Relaxed surfaces of AgCd2GaS4 (Pmn21)

Miller indices refer to the conventional cell with roughly a = 8.1 Å, b = 6.9 Å, c = 6.6 Å. A slab's termination, or an adsorbate's site, needn't be the most stable one. Unless it was free, the lattice is the bulk crystal's, which may come from another functional.

A (110) slab with CO added as an adsorbate (Ag4CCd8Ga4OS16), relaxed in r2SCAN with the first 16 atoms held:
34
Lattice="6.6309 0 0 0 10.7164 0 0 0 24.0145" pbc="T T F"
S 2.578 10.24 5.98
S 5.822 7.339 6.416
Ag 0.289 9.547 6.529
Cd 3.56 8.18 6.858
S 2.584 2.968 7.201
S 5.573 0.773 7.642
Ga 3.242 0.846 7.67
Cd 0.2 2.896 7.776
S 2.22 6.716 8.417
Ga 6.568 6.796 8.457
Cd 3.295 4.524 9.065
S 5.829 4.711 9.118
S 2.532 0.061 9.731
Cd 6.607 10.581 9.802
S 5.818 8.2 10.12
Ag 3.258 8.332 10.097
Ag 6.577 3.753 11.423
S 2.508 3.857 11.397
Cd 3.3 1.462 11.721
S 5.855 1.3 11.787
S 2.524 7.386 12.398
Cd 6.615 7.563 12.446
Ga 3.241 5.293 13.033
S 5.527 5.373 13.098
Ga 6.55 0.508 13.847
S 2.251 0.564 13.872
Cd 3.442 9.082 13.989
S 5.905 9.103 14.33
Cd 0.243 3.889 14.624
Ag 3.573 2.515 14.957
S 2.5 4.748 15.085
S 5.876 1.847 15.527
C 2.465 8.239 16.181
O 1.991 7.992 17.167
